Relaxed crystal structures

AlVO4 (I41/a), relaxed in r2SCAN:
{"group": "I4_1/a", "origin": 2, "cell": {"a": 4.298, "c": 15.473}, "sites": [["Al", "4a", 0, 0.25, 0.125], ["V", "4b", 0, 0.25, 0.625], ["O", "16f", 0.2407, -0.0039, 0.3188]]}

VSbO4 (I41/a), relaxed in r2SCAN:
{"group": "I4_1/a", "origin": 2, "cell": {"a": 5.047, "c": 11.306}, "sites": [["Sb", "4a", 0, 0.25, 0.125], ["V", "4b", 0, 0.25, 0.625], ["O", "16f", 0.1476, 0.0025, 0.2951]]}
